Relaxed point defects in La2C3N6 (C2/c)

Each is one defect in a periodic cell, named by the atoms that it adds and removes. Nearby atoms may have rearranged, and its site needn't be the most stable one. Unless it was free, the lattice is the bulk crystal's, which may come from another functional.

N in place of one La atom (C24La15N49, charge +2, atomic moments summing to 1.4 μB), loosely relaxed in r2SCAN+rVV10:
88
Lattice="8.1872 -5.8101 -0.2183 8.1872 5.8101 -0.2183 -3.391 0 12.8834" pbc="T T T"
C 12.295 -2.864 -0.313
C 12.257 2.824 -0.225
N 11.852 -1.798 0.091
N 7.534 -4.951 0.204
N 7.608 0.986 0.281
N 3.496 -2.01 0.485
La 13.644 -0.024 0.964
La 9.372 2.927 1.02
N 6.869 3.661 1.135
N 6.795 -2.076 1.158
La 5.371 -0.025 1.19
N 10.769 0.612 1.206
N 2.827 0.667 1.196
C 10.394 -0.4 1.688
C 6.329 -2.922 1.916
C 2.092 0.048 1.948
C 6.295 2.864 1.891
N 9.962 -2.563 2.253
N 9.821 -1.276 2.468
N 5.732 2.058 2.616
N 5.858 -3.779 2.668
N 1.4 -0.663 2.681
N 9.272 -3.299 3.09
N 12.991 -0.837 3.289
N 9.026 2.122 3.396
N 4.811 -0.853 3.528
C 8.495 -2.65 3.924
C 12.437 -0.022 4.007
C 8.419 2.919 4.108
C 4.242 -0.028 4.232
N 7.8 -2.159 4.737
N 11.866 0.791 4.751
La 5.129 -2.933 4.924
La 9.364 0.163 4.915
La 5.192 2.899 4.911
N 7.828 3.704 4.855
N 3.667 0.786 4.968
La 1.128 0.009 5.131
N 11.116 -1.906 5.566
N 7.074 -4.801 5.7
N 7.078 0.97 5.707
N 2.936 -1.902 5.848
C 10.529 -2.868 6.065
C 6.483 -5.773 6.185
C 6.494 -0.009 6.177
C 2.368 -2.871 6.349
N 5.919 -0.992 6.646
N 9.984 1.965 6.621
N 5.9 4.879 6.672
N 1.74 1.981 6.765
N 9.218 -0.761 7.369
La 11.882 0.011 7.46
N 5.146 2.128 7.528
La 7.734 2.928 7.541
N 5.132 -3.669 7.55
La 7.731 -2.929 7.579
N 1.075 -0.765 7.641
La 3.696 -0.014 7.68
C 8.632 0.016 8.136
C 4.59 -2.871 8.336
C 4.57 2.919 8.285
C 0.492 0.019 8.404
N 8.044 0.799 8.867
N 3.996 3.717 9.014
N 4.063 -2.066 9.086
N -0.092 0.803 9.134
N 11.367 0.887 9.745
N 7.384 -2.118 9.864
N 7.279 3.689 9.854
N 3.111 0.797 9.974
C 10.801 0.04 10.422
C 6.746 -2.967 10.491
C 6.713 2.891 10.59
C 2.572 -0.021 10.717
N 6.113 -3.823 11.095
N 10.24 -0.816 11.119
La 7.643 -0.024 11.184
La 3.501 2.887 11.34
N 6.144 2.101 11.351
N 2.029 -0.814 11.489
La -0.589 -0.046 11.46
La 3.737 -2.924 11.57
N 5.337 -0.85 11.968
N 9.428 1.835 12.186
N 5.398 4.771 12.159
N 1.235 1.923 12.327
C 4.78 0.057 12.567
C 4.771 5.735 12.621

N in place of one La atom (C24La15N49, charge -4), loosely relaxed in r2SCAN+rVV10:
88
Lattice="8.1872 -5.8101 -0.2183 8.1872 5.8101 -0.2183 -3.391 0 12.8834" pbc="T T T"
N 7.365 -5.16 0.063
N 11.844 -1.802 0.119
N 7.571 1.079 0.209
N 3.465 -1.998 0.331
La 13.49 0.059 1.035
N 10.885 0.776 0.955
La 9.448 2.882 1.033
La 5.281 0.095 1.145
N 6.811 3.698 1.143
N 7.835 -2.831 1.238
N 6.604 -1.782 1.162
N 2.766 0.639 1.153
C 6.665 -2.995 1.837
C 10.35 0.004 1.789
C 2.131 -0.053 1.929
C 6.262 2.912 1.915
N 5.922 -3.75 2.588
N 9.847 -0.712 2.618
N 1.515 -0.82 2.687
N 5.719 2.11 2.667
N 13.115 -0.839 3.382
N 8.996 2.11 3.436
N 4.843 -0.816 3.513
N 9.207 -3.769 3.668
C 12.53 -0.023 4.077
C 8.537 -2.957 4.248
C 8.4 2.892 4.157
C 4.31 -0.025 4.272
La 5.348 -2.928 4.766
La 9.325 -0.027 4.813
N 11.954 0.797 4.8
N 7.857 -2.122 4.903
N 7.806 3.675 4.911
La 1.174 -0.022 5.008
La 5.22 2.9 4.97
N 3.773 0.765 5.062
N 11.213 -1.928 5.702
N 7.085 0.979 5.733
N 7.118 -4.868 5.763
N 3.047 -1.964 5.826
C 6.512 0.004 6.221
C 2.449 -2.915 6.322
C 2.448 2.916 6.424
C -1.663 -0.014 6.473
N 10.03 1.944 6.603
N 5.94 -0.968 6.706
N 5.93 4.836 6.747
N 1.878 1.951 6.926
La 11.886 0.055 7.443
La 7.758 -2.907 7.496
N 9.279 -0.77 7.477
La 7.798 2.901 7.52
N 5.189 -3.674 7.605
N 5.198 2.115 7.596
N 1.116 -0.799 7.68
La 3.702 -0.042 7.655
C 8.678 0.026 8.208
C 4.623 2.93 8.328
C 4.613 -2.866 8.357
C 0.519 0.003 8.414
N 8.078 0.829 8.906
N 4.051 3.75 9.028
N 4.047 -2.06 9.075
N -0.079 0.802 9.113
N 11.382 0.91 9.701
N 7.316 -2.083 9.797
N 7.314 3.727 9.81
N 3.132 0.85 9.91
C 10.769 0.052 10.323
C 6.698 -2.948 10.426
C 6.733 2.899 10.507
C 2.551 0.032 10.627
N 6.084 -3.81 11.038
N 10.159 -0.811 10.962
N 6.146 2.088 11.219
La 7.611 -0.065 11.294
N 1.972 -0.759 11.363
La 3.446 2.916 11.353
La -0.61 0.009 11.519
La 3.749 -2.886 11.749
N 5.284 -0.781 11.923
N 9.514 1.899 12.094
N 5.408 4.666 12.104
N 1.21 1.957 12.244
C 8.889 -2.833 12.533
C 4.739 0.127 12.522
C 8.896 2.859 12.547
C 4.7 5.588 12.539

N in place of one La atom (C24La15N49, charge -6), loosely relaxed in r2SCAN+rVV10:
88
Lattice="8.1872 -5.8101 -0.2183 8.1872 5.8101 -0.2183 -3.391 0 12.8834" pbc="T T T"
C 12.322 -2.859 -0.26
C 12.322 2.855 -0.298
C 8.166 0.151 -0.124
C 8.1 5.709 -0.138
N 11.854 -1.846 0.219
N 7.427 -5.028 0.36
N 3.539 -1.987 0.405
N 7.614 1.118 0.422
La 13.419 0.014 0.976
La 5.283 0.01 1.125
N 10.891 0.763 1.088
La 9.523 2.919 1.093
N 6.686 -2.067 1.236
N 6.816 3.71 1.23
N 2.869 0.666 1.276
C 10.337 -0.007 1.904
C 6.193 -2.907 1.97
C 2.206 -0.033 2.013
C 6.248 2.906 1.968
N 5.658 -3.755 2.693
N 1.558 -0.806 2.741
N 9.802 -0.733 2.709
N 5.681 2.09 2.688
N 13.102 -0.805 3.394
N 4.865 -0.774 3.545
N 8.974 2.109 3.472
N 8.921 -3.746 3.604
C 12.512 0.004 4.097
C 8.347 -2.901 4.247
C 8.358 2.908 4.155
C 4.292 0.029 4.26
N 11.932 0.806 4.831
La 9.321 -0.022 4.92
N 7.745 3.709 4.875
La 5.263 -2.832 4.956
N 7.752 -2.048 4.95
La 1.103 0.037 5.014
N 3.72 0.827 5.013
La 5.198 2.937 4.975
N 2.914 -1.917 5.725
N 11.19 -1.881 5.717
N 7.038 -4.846 5.821
N 7.068 1.03 5.795
C 10.538 2.944 6.041
C 10.602 -2.865 6.175
C 6.437 0.089 6.282
C -1.703 -0.011 6.528
N 9.971 1.997 6.59
N 5.799 -0.839 6.761
N 1.852 1.958 6.849
N 5.911 4.82 6.795
N 4.878 -3.456 7.342
N 1.053 -0.849 7.557
N 9.344 -0.737 7.567
La 11.963 0.127 7.559
N 5.128 2.155 7.615
La 7.762 2.928 7.572
La 3.592 0.061 7.707
La 7.671 -3.029 7.802
C 4.372 -2.75 8.221
C 8.704 0.048 8.271
C 4.572 2.956 8.376
C 0.832 -0.011 8.46
N 8.069 0.847 8.953
N 3.849 -2.044 9.065
N 4.016 3.759 9.107
N 6.42 -4.385 9.324
N 0.737 0.854 9.293
N 11.348 0.89 9.801
N 7.053 -2.134 9.859
N 7.296 3.749 9.857
N 3.497 0.795 10.093
C 6.458 -3.353 10.21
C 10.779 0.034 10.461
C 6.744 2.936 10.595
C 2.849 0.013 10.797
N 10.213 -0.829 11.14
La 7.493 -0.318 11.238
N 6.177 2.136 11.341
La -0.729 0.251 11.424
N 6.088 -3.625 11.492
N 2.222 -0.748 11.521
La 3.538 2.911 11.481
La 3.927 -2.931 11.718
N 9.521 1.887 12.125
N 5.287 -0.79 12.195
N 5.35 4.771 12.247
N 1.297 1.957 12.337

N in place of one La atom (C24La15N49, charge +1, atomic moments summing to 0.7 μB), loosely relaxed in r2SCAN+rVV10:
88
Lattice="8.1872 -5.8101 -0.2183 8.1872 5.8101 -0.2183 -3.391 0 12.8834" pbc="T T T"
C 12.291 -2.832 -0.304
C 12.258 2.793 -0.251
N 11.855 -1.766 0.111
N 7.528 -4.943 0.204
N 7.605 0.996 0.283
N 3.498 -2.039 0.445
La 13.641 -0.017 0.959
La 9.394 2.97 1.041
N 6.861 3.662 1.142
N 6.762 -2.083 1.154
La 5.345 -0.012 1.188
N 2.863 0.617 1.195
N 10.763 0.628 1.229
C 10.406 -0.4 1.689
C 6.291 -2.922 1.913
C 6.291 2.867 1.901
C 2.144 0 1.959
N 9.978 -2.564 2.262
N 9.826 -1.278 2.467
N 5.734 2.065 2.635
N 5.812 -3.775 2.668
N 1.441 -0.699 2.704
N 9.277 -3.299 3.096
N 12.998 -0.837 3.305
N 9 2.09 3.409
N 4.852 -0.846 3.548
C 8.491 -2.648 3.918
C 12.438 -0.024 4.019
C 8.406 2.899 4.116
C 4.268 -0.027 4.243
N 7.793 -2.157 4.729
N 11.861 0.788 4.761
La 5.134 -2.924 4.926
La 9.357 0.149 4.926
La 5.202 2.891 4.925
N 7.823 3.694 4.859
N 3.681 0.785 4.974
La 1.144 -0.008 5.059
N 11.119 -1.907 5.564
N 7.074 -4.809 5.681
N 7.081 0.968 5.725
N 2.935 -1.911 5.838
C 10.531 -2.873 6.056
C 6.486 -5.775 6.177
C 6.493 -0.011 6.192
C 2.366 -2.876 6.344
N 9.981 1.964 6.623
N 5.915 -0.992 6.657
N 1.741 1.974 6.748
N 5.905 4.88 6.675
N 9.221 -0.764 7.374
N 5.131 -3.67 7.548
La 11.884 0.018 7.472
N 5.147 2.129 7.533
La 7.721 -2.93 7.569
N 1.071 -0.768 7.635
La 7.738 2.934 7.551
La 3.672 -0.018 7.66
C 8.639 0.017 8.143
C 4.58 -2.869 8.326
C 4.572 2.922 8.29
C 0.491 0.017 8.399
N 8.057 0.803 8.873
N 3.999 3.72 9.019
N 4.043 -2.064 9.068
N -0.092 0.801 9.13
N 11.377 0.897 9.736
N 7.373 -2.108 9.84
N 7.286 3.705 9.863
N 3.113 0.807 9.953
C 10.816 0.039 10.406
C 6.726 -2.958 10.462
C 6.72 2.901 10.594
C 2.569 -0.008 10.697
N 6.088 -3.812 11.058
N 10.251 -0.819 11.093
La 7.636 -0.05 11.201
N 6.15 2.106 11.35
La 3.492 2.883 11.357
N 2.024 -0.799 11.469
La -0.59 -0.014 11.512
La 3.732 -2.911 11.577
N 5.334 -0.847 11.979
N 9.433 1.802 12.166
N 5.394 4.778 12.164
N 1.226 1.954 12.332
C 4.776 0.063 12.573
C 4.77 5.743 12.627

N in place of one C atom (C23La16N49, charge +1), loosely relaxed in r2SCAN+rVV10:
88
Lattice="8.1872 -5.8101 -0.2183 8.1872 5.8101 -0.2183 -3.391 0 12.8834" pbc="T T T"
C 8.181 0.034 -0.197
C 8.164 5.771 -0.179
C 4.122 2.904 -0.084
N 11.713 -1.942 0.179
N 7.596 -4.864 0.29
N 7.589 1.002 0.294
N 3.531 -1.934 0.354
La 13.493 0.082 0.955
N 10.972 0.771 1.031
La 9.46 -2.914 1.071
N 6.866 -2.141 1.1
La 5.342 -0.086 1.107
La 9.536 2.878 1.064
N 2.78 0.766 1.234
N 6.851 3.677 1.273
C 10.379 -0.027 1.773
C 6.275 -2.918 1.86
N 6.266 2.895 1.938
C 2.194 -0.032 1.979
N 9.786 -0.823 2.483
N 5.674 -3.698 2.586
N 5.686 2.108 2.586
N 1.611 -0.838 2.692
N 13.086 -0.855 3.283
N 8.969 -3.728 3.402
N 8.899 2.078 3.377
N 4.926 -0.77 3.494
C 12.507 -0.038 3.994
C 8.396 -2.922 4.124
C 8.357 2.89 4.117
C 4.333 0.018 4.22
N 11.926 0.768 4.731
La 9.304 0.004 4.818
La 5.221 -2.883 4.919
N 7.82 -2.123 4.873
N 7.801 3.692 4.877
La 1.131 0.008 5.025
N 3.743 0.803 4.973
La 5.2 2.945 5.056
N 7.075 -4.84 5.737
N 11.164 -1.923 5.651
N 7.069 0.989 5.744
N 2.98 -1.927 5.819
C 10.576 -2.898 6.124
C 6.488 -5.802 6.23
C 6.488 0.014 6.224
C 2.401 -2.899 6.306
N 10.009 1.94 6.577
N 5.906 -0.96 6.703
N 5.899 4.856 6.728
N 1.807 1.936 6.813
N 9.249 -0.771 7.45
La 11.836 0.017 7.413
N 5.161 -3.675 7.549
La 7.761 -2.9 7.518
La 7.793 2.903 7.54
La 3.667 -0.004 7.612
N 5.167 2.136 7.575
N 1.075 -0.773 7.673
C 8.676 0.022 8.205
C 4.581 -2.883 8.301
C 4.578 2.931 8.316
C 0.493 0.019 8.424
N 8.106 0.825 8.933
N 3.999 -2.085 9.025
N 3.989 3.731 9.029
N -0.088 0.818 9.146
N 11.387 0.799 9.762
N 7.286 -2.098 9.855
N 3.192 0.808 9.946
N 7.273 3.726 9.856
C 10.819 -0.002 10.491
C 6.702 -2.893 10.577
C 6.707 2.912 10.574
C 2.606 0.008 10.663
La 7.61 -0.023 11.242
N 6.115 -3.684 11.328
N 10.249 -0.797 11.251
N 6.136 2.107 11.321
La 3.545 2.879 11.315
La 3.548 -2.912 11.354
N 2.02 -0.788 11.407
La -0.605 -0.004 11.464
N 9.473 1.929 12.042
N 5.373 -0.933 12.197
N 5.341 4.78 12.235
N 1.334 1.939 12.326
C 0.714 -2.907 12.743

La in place of one N atom (C24La17N47, charge +2, atomic moments summing to 1.2 μB), loosely relaxed in r2SCAN+rVV10:
88
Lattice="8.1872 -5.8101 -0.2183 8.1872 5.8101 -0.2183 -3.391 0 12.8834" pbc="T T T"
C 8.065 5.676 -0.088
N 11.547 -2.008 0.045
N 7.56 0.951 0.232
N 3.4 -1.977 0.368
N 7.506 -4.999 0.486
La 13.141 -0.109 0.718
La 9.391 -2.927 1.036
N 10.764 0.718 0.96
N 6.741 -2.178 1.1
La 5.359 0.065 1.139
La 9.367 2.817 1.053
N 2.769 0.753 1.299
C 6.535 3.397 1.624
C 10.242 -0.082 1.75
C 6.214 -2.99 1.858
C 2.166 -0.034 2.032
N 5.96 2.528 2.247
N 9.729 -0.896 2.503
N 5.708 -3.833 2.605
N 1.535 -0.818 2.743
La 15.503 -0.004 2.833
N 13.081 -0.778 3.304
N 8.945 -3.838 3.408
N 9.043 2.056 3.446
N 5.033 -0.773 3.474
C 12.494 0.026 4.032
C 8.436 -2.988 4.143
C 8.468 2.917 4.09
C 4.462 0.019 4.212
La 9.354 -0.009 4.846
N 11.928 0.816 4.782
N 7.879 3.791 4.754
N 7.909 -2.172 4.896
La 5.294 2.9 4.909
La 5.273 -2.85 4.959
N 3.902 0.808 4.985
La 1.517 -0.017 5.317
N 7.141 -4.922 5.598
N 11.261 -1.932 5.63
N 7.128 1.004 5.707
N 3.112 -1.952 5.93
C 6.575 0.024 6.211
C 6.554 5.766 6.164
C 2.477 -2.911 6.386
C 2.506 2.919 6.373
N 10.044 1.944 6.621
N 6.026 -0.958 6.712
N 5.97 4.827 6.694
N 1.942 1.959 6.902
La 11.914 -0.005 7.429
N 5.253 -3.699 7.539
N 9.311 -0.797 7.454
La 7.811 2.908 7.53
La 7.833 -2.933 7.555
N 5.251 2.139 7.564
La 3.852 -0.024 7.74
N 1.176 -0.796 7.769
C 8.697 -0.006 8.178
C 4.661 -2.933 8.313
C 4.646 2.924 8.304
C 0.549 -0.004 8.485
N 8.075 0.787 8.875
N 4.036 3.711 9.016
N 4.065 -2.163 9.054
N -0.079 0.787 9.176
N 11.349 0.771 9.751
N 7.25 3.697 9.848
N 7.175 -2.196 9.85
N 3.187 0.738 9.989
C 10.729 -0.037 10.429
C 6.639 2.888 10.535
C 6.59 -2.983 10.582
C 2.566 -0.042 10.7
N 10.106 -0.844 11.132
La 7.437 -0.058 11.119
N 6.029 2.083 11.248
N 6.006 -3.765 11.347
La 3.452 2.85 11.284
La 3.421 -2.953 11.352
N 1.956 -0.818 11.443
La -0.656 -0.061 11.49
N 9.347 1.9 12.026
N 5.265 -1.031 12.147
N 1.207 1.881 12.232
N 5.229 4.732 12.24
C 8.789 -2.966 12.472
C 8.773 2.869 12.532
C 4.72 -0.04 12.629

La in place of one N atom (C24La17N47, charge +4), loosely relaxed in r2SCAN+rVV10:
88
Lattice="8.1872 -5.8101 -0.2183 8.1872 5.8101 -0.2183 -3.391 0 12.8834" pbc="T T T"
C 8.003 5.599 -0.034
N 11.547 -1.995 0.056
N 7.542 1.002 0.234
N 3.418 -1.965 0.367
N 7.449 -5.079 0.55
La 13.049 -0.036 0.689
N 10.737 0.698 0.933
La 9.389 -2.919 1.02
La 9.449 2.799 1.033
N 6.736 -2.206 1.081
La 5.323 -0.005 1.09
N 2.733 0.74 1.278
C 10.218 -0.096 1.739
C 6.399 3.343 1.832
C 6.217 -3.007 1.851
C 2.119 -0.031 2.01
N 5.899 2.388 2.297
N 9.718 -0.899 2.503
N 5.714 -3.848 2.606
N 1.472 -0.805 2.727
La 7.319 -5.767 3.086
N 13.133 -0.757 3.283
N 8.926 -3.861 3.405
N 9.07 2.093 3.438
N 5.005 -0.778 3.454
C 12.522 0.039 4.012
C 8.435 -2.991 4.138
C 8.494 2.953 4.077
C 4.474 0.021 4.209
N 7.896 3.841 4.719
La 9.358 0.007 4.849
N 11.944 0.818 4.756
N 7.925 -2.165 4.883
La 5.288 -2.828 4.97
N 3.937 0.809 5.002
La 5.305 2.921 5.002
La 1.591 -0.013 5.337
N 7.176 -4.938 5.566
N 11.276 -1.919 5.633
N 7.148 1.034 5.707
N 3.134 -1.928 5.944
C 6.602 0.047 6.208
C 2.503 -2.893 6.396
C -1.607 -0.044 6.376
C 2.52 2.925 6.361
N 10.074 1.958 6.624
N 6.062 -0.942 6.707
N 5.991 4.844 6.706
N 1.959 1.955 6.877
N 9.333 -0.789 7.441
La 11.927 0.012 7.445
N 5.285 -3.696 7.516
La 7.86 -2.925 7.553
N 5.278 2.151 7.562
La 7.846 2.922 7.563
N 1.209 -0.772 7.736
La 3.933 -0.027 7.789
C 8.714 -0.003 8.167
C 4.69 -2.94 8.295
C 4.655 2.931 8.293
C 0.581 0.009 8.466
N 8.085 0.784 8.865
N 4.088 -2.178 9.042
N 4.027 3.709 8.997
N -0.049 0.787 9.168
N 11.343 0.749 9.771
N 7.156 -2.229 9.853
N 7.241 3.709 9.853
N 3.184 0.723 9.988
C 10.728 -0.044 10.468
C 6.634 2.889 10.53
C 6.559 -2.998 10.593
C 2.547 -0.051 10.691
La 7.38 -0.075 11.059
N 10.112 -0.842 11.193
N 6.023 2.074 11.232
La 3.447 2.842 11.222
La 3.403 -2.948 11.309
N 5.965 -3.767 11.366
N 1.927 -0.826 11.425
La -0.68 -0.048 11.458
N 9.327 1.897 12.009
N 5.227 -0.996 12.151
N 1.208 1.895 12.24
N 5.162 4.651 12.298
C 8.782 -2.956 12.475
C 8.773 2.875 12.519
C 4.695 0.004 12.631

La in place of one N atom (C24La17N47, charge -2), loosely relaxed in r2SCAN+rVV10:
88
Lattice="8.1872 -5.8101 -0.2183 8.1872 5.8101 -0.2183 -3.391 0 12.8834" pbc="T T T"
N 11.618 -1.904 0.13
N 7.538 -4.765 0.249
N 7.505 0.883 0.216
N 3.337 -1.966 0.291
La 13.5 -0.111 0.936
La 5.009 -0.036 0.869
La 9.395 -2.878 1.037
N 10.868 0.782 1.016
La 9.185 2.909 1.115
N 6.809 -2.034 1.249
N 2.55 0.767 1.184
N 6.647 3.49 1.231
C 10.29 0.021 1.788
C 6.231 -2.898 1.93
C 2.005 -0.017 1.972
C 6.607 2.551 2.094
N 9.692 -0.754 2.545
N 5.676 -3.758 2.603
N 1.449 -0.797 2.736
La 7.275 0.343 2.964
N 13.076 -0.823 3.293
N 9.062 -3.669 3.428
N 4.896 -0.743 3.414
N 9.237 2.084 3.609
C 12.594 0.01 4.048
C 8.467 -2.844 4.107
C 4.373 0.115 4.145
C 8.58 2.885 4.273
N 7.863 -2.013 4.801
N 12.112 0.828 4.837
La 5.27 -2.843 4.912
La 5.359 2.959 4.875
N 3.791 0.845 4.962
N 7.982 3.704 4.986
La 1.216 0.048 5.071
La 9.642 0.031 5.069
N 7.156 0.97 5.633
N 7.139 -4.762 5.734
N 11.31 -1.912 5.697
N 3.077 -1.876 5.89
C 6.574 0.024 6.175
C 2.527 -2.843 6.426
C -1.601 0.06 6.442
C 2.501 2.936 6.365
N 5.993 -0.918 6.707
N 10.165 2.006 6.743
N 6.035 4.884 6.71
N 1.885 1.972 6.825
La 7.811 -2.868 7.529
La 11.991 0.024 7.464
La 7.824 2.952 7.516
N 5.253 -3.615 7.598
N 9.348 -0.763 7.567
La 3.725 0.053 7.62
N 5.251 2.167 7.555
N 1.134 -0.73 7.717
C 4.645 -2.831 8.338
C 8.73 0.048 8.271
C 4.659 2.937 8.327
C 0.51 0.063 8.432
N 8.112 0.857 8.947
N 4.031 -2.045 9.045
N -0.122 0.855 9.118
N 4.063 3.707 9.066
N 7.257 -2.05 9.829
N 11.398 0.813 9.763
N 7.183 3.707 9.817
N 3.148 0.83 9.919
C 6.644 -2.858 10.519
C 10.774 0.016 10.456
C 6.605 2.906 10.544
C 2.526 0.012 10.585
N 6.031 -3.66 11.23
N 10.152 -0.772 11.176
N 1.902 -0.808 11.271
La 7.569 0.026 11.299
N 6.022 2.111 11.288
La 3.44 -2.899 11.369
La -0.729 -0.021 11.443
La 3.41 2.871 11.429
N 5.286 -1.055 12.135
N 9.402 1.915 12.087
N 1.11 1.933 12.198
N 5.18 4.822 12.203
C 12.857 0.03 12.447
C 8.783 -2.89 12.508
C 8.774 2.883 12.531
C 4.698 -0.084 12.612

La in place of one N atom (C24La17N47, charge +3, atomic moments summing to 0.6 μB), loosely relaxed in r2SCAN+rVV10:
88
Lattice="8.1872 -5.8101 -0.2183 8.1872 5.8101 -0.2183 -3.391 0 12.8834" pbc="T T T"
C 8.033 5.63 -0.062
N 11.561 -2.002 0.06
N 7.555 1.003 0.23
N 3.434 -1.956 0.36
N 7.493 -5.026 0.492
La 13.11 -0.039 0.728
La 9.393 -2.923 1.031
N 10.762 0.709 0.962
N 6.744 -2.194 1.083
La 5.335 0.002 1.097
La 9.464 2.801 1.051
N 2.751 0.743 1.27
C 6.218 -3 1.848
C 10.234 -0.089 1.754
C 6.473 3.347 1.847
C 2.151 -0.039 2.008
N 5.885 2.416 2.261
N 9.717 -0.897 2.505
N 5.708 -3.838 2.598
N 1.523 -0.824 2.724
La 15.505 -0.003 2.842
N 13.087 -0.786 3.311
N 8.927 -3.843 3.396
N 9.048 2.072 3.437
N 5.022 -0.769 3.453
C 12.498 0.022 4.035
C 8.429 -2.987 4.135
C 8.479 2.926 4.092
C 4.465 0.025 4.198
La 9.347 -0.001 4.85
N 11.93 0.817 4.776
N 7.885 3.8 4.754
N 7.912 -2.169 4.89
La 5.274 -2.838 4.954
N 3.912 0.812 4.979
La 5.284 2.915 4.987
La 1.524 -0.006 5.314
N 7.144 -4.927 5.585
N 11.259 -1.921 5.643
N 7.134 1.019 5.711
N 3.114 -1.941 5.923
C 6.583 0.034 6.209
C 6.556 5.768 6.164
C 2.485 -2.902 6.382
C 2.502 2.925 6.377
N 10.056 1.951 6.621
N 6.035 -0.952 6.706
N 5.973 4.837 6.708
N 1.941 1.96 6.896
La 11.912 0.012 7.432
N 5.264 -3.696 7.526
La 7.839 -2.931 7.548
N 9.314 -0.791 7.453
La 7.839 2.918 7.542
N 5.258 2.143 7.557
La 3.867 -0.034 7.734
N 1.185 -0.784 7.757
C 8.704 0 8.18
C 4.67 -2.934 8.301
C 4.645 2.925 8.292
C 0.56 0.005 8.479
N 8.087 0.794 8.881
N 4.07 -2.167 9.043
N 4.028 3.708 9.001
N -0.067 0.792 9.175
N 11.358 0.754 9.768
N 7.242 3.711 9.85
N 7.17 -2.2 9.85
N 3.184 0.731 9.973
C 10.748 -0.048 10.46
C 6.644 2.889 10.533
C 6.58 -2.98 10.585
C 2.558 -0.048 10.681
La 7.426 -0.067 11.102
N 10.135 -0.853 11.178
N 6.043 2.075 11.243
La 3.465 2.832 11.224
La 3.432 -2.948 11.325
N 5.992 -3.758 11.352
N 1.946 -0.824 11.42
La -0.679 -0.043 11.464
N 9.343 1.909 11.999
N 5.251 -0.993 12.156
N 1.226 1.895 12.236
N 5.181 4.66 12.292
C 8.797 -2.958 12.477
C 8.789 2.883 12.51
C 4.714 0.006 12.632

La in place of one N atom (C24La17N47, charge +1, atomic moments summing to 1.8 μB), loosely relaxed in r2SCAN+rVV10:
88
Lattice="8.1872 -5.8101 -0.2183 8.1872 5.8101 -0.2183 -3.391 0 12.8834" pbc="T T T"
C 8.069 5.7 -0.1
N 11.537 -1.993 0.045
N 7.58 0.938 0.214
N 3.388 -1.973 0.371
N 7.512 -4.971 0.473
La 13.16 -0.1 0.72
La 9.389 -2.928 1.035
N 10.747 0.702 0.95
N 6.745 -2.148 1.119
La 9.335 2.826 1.059
La 5.401 0.179 1.195
N 2.762 0.763 1.303
C 6.573 3.425 1.559
C 10.229 -0.09 1.746
C 6.221 -2.966 1.872
C 2.176 -0.03 2.043
N 6.003 2.541 2.256
N 9.718 -0.899 2.511
N 5.724 -3.82 2.614
N 1.562 -0.816 2.766
La 7.323 5.766 3.009
N 13.07 -0.763 3.288
N 8.941 -3.848 3.407
N 5.015 -0.794 3.494
N 9.105 2.053 3.476
C 12.489 0.026 4.032
C 8.43 -3.002 4.144
C 8.497 2.909 4.093
C 4.442 -0.004 4.233
N 7.879 3.774 4.744
N 11.927 0.805 4.798
La 5.311 2.867 4.779
N 7.903 -2.187 4.899
La 9.355 -0.03 4.851
La 5.271 -2.87 4.964
N 3.885 0.791 5
La 1.487 -0.025 5.314
N 7.13 -4.936 5.587
N 11.262 -1.951 5.605
N 7.122 0.982 5.699
N 3.103 -1.964 5.941
C 6.545 5.745 6.148
C 6.567 0.007 6.208
C 2.467 -2.921 6.398
C 2.509 2.906 6.357
N 10.031 1.934 6.631
N 6.016 -0.973 6.713
N 5.963 4.802 6.67
N 1.939 1.953 6.897
La 11.917 -0.035 7.43
N 9.313 -0.805 7.454
La 7.77 2.9 7.523
N 5.247 -3.711 7.552
La 7.839 -2.944 7.557
N 5.239 2.12 7.593
N 1.158 -0.806 7.77
La 3.836 -0.014 7.755
C 8.693 -0.011 8.172
C 4.657 -2.938 8.321
C 4.637 2.914 8.325
C 0.537 -0.011 8.489
N 8.064 0.782 8.86
N 4.032 3.712 9.031
N 4.066 -2.16 9.057
N -0.084 0.784 9.181
N 11.348 0.789 9.735
N 7.185 -2.197 9.846
N 7.255 3.706 9.836
N 3.191 0.768 10
C 10.714 -0.015 10.405
C 6.644 2.898 10.527
C 6.602 -2.986 10.579
C 2.572 -0.018 10.707
N 10.08 -0.819 11.1
La 7.444 -0.045 11.127
N 6.035 2.096 11.241
N 6.021 -3.769 11.343
La 3.411 -2.938 11.368
N 1.965 -0.799 11.448
La 3.459 2.886 11.36
La -0.625 -0.071 11.521
N 9.346 1.918 12.017
N 5.264 -1.051 12.127
N 1.211 1.895 12.25
N 5.239 4.758 12.234
C 8.796 -2.946 12.487
C 8.765 2.88 12.533
C 4.724 -0.057 12.611
